Relaxed crystal structures

Cu6FeTiSe8 (P-42m), relaxed in r2SCAN:
{"group": "P-42m", "cell": {"a": 5.596, "c": 11.103}, "sites": [["Cu", "2e", 0.5, 0, 0], ["Cu", "2f", 0.5, 0, 0.5], ["Cu", "2g", 0, 0, 0.2469], ["Fe", "1a", 0, 0, 0], ["Ti", "1c", 0, 0, 0.5], ["Se", "4n", 0.2453, 0.2453, 0.1208], ["Se", "4n", 0.2489, 0.2489, 0.626]]}

Cu4FeSe4 (I-42m), relaxed in r2SCAN:
{"group": "I-42m", "cell": {"a": 5.554, "c": 11.173}, "sites": [["Cu", "4c", 0, 0.5, 0], ["Cu", "4e", 0, 0, 0.2436], ["Fe", "2a", 0, 0, 0], ["Se", "8i", 0.2474, 0.2474, 0.3749]]}
